Crystal record: Li2VS2 (P-4m2)

This crystal was modelled from Li2VSe2 (P-4m2; itself a randomly generated crystal) by replacing Se by S.

How was it computed?
We optimised the atoms and lattice with plane-wave PBE in VASP, keeping the symmetry. For comparison we relaxed it with the machine-learned potential PET-OMat-S.

Computing times, on virtual CPUs of a shared server
Method | k-points | One run
PBE (VASP) | 9×9×6 | 97 s on 1 CPU
PET-OMat-S | n/a | under 1 s on 1 CPU
One run is the wall time to compute the 5-atom cell from scratch, at fixed geometry with those k-points, plus any analysis of its bands, orbitals and charges, which differs between methods.

The density of states is a broadened average over interpolated bands, and can be 20% or more from the value at the Fermi level itself. The formation energy's elemental references include the S8 molecule. Bulk Li2VS2 was computed with parallel spins. At its relaxed geometry under PBE, the lower of two antiparallel starts ends within 15 meV per magnetic atom, so the true order is left open.

Where are the atoms?
data_Li2VS2
_symmetry_space_group_name_H-M 'P-4m2'
_symmetry_Int_Tables_number 115
_cell_length_a 4.041
_cell_length_b 4.041
_cell_length_c 5.68
_cell_angle_alpha 90
_cell_angle_beta 90
_cell_angle_gamma 90
loop_
_atom_site_label
_atom_site_fract_x
_atom_site_fract_y
_atom_site_fract_z
Li1 0 0 0.5
Li2 0 0 0
V1 0.5 0.5 0.5
S1 0 0.5 0.2722

What does the calculation predict?
Property | PBE | PET-OMat-S
Formation energy (eV/atom) | −0.946 | −0.962
Spin moment per atom (μB) | 0.60 | n/a
Volume per atom (Å³) | 18.55 | 18.37
Bulk modulus (GPa) | n/a | 35
Density of states at E_F (states/eV per atom) | 0.40 | n/a

It has no band gap in PBE, and the states at the Fermi level are mainly V d.

What is known of its stability?
At 0 K, PET-OMat-S finds no imaginary vibration in a supercell of 40 atoms.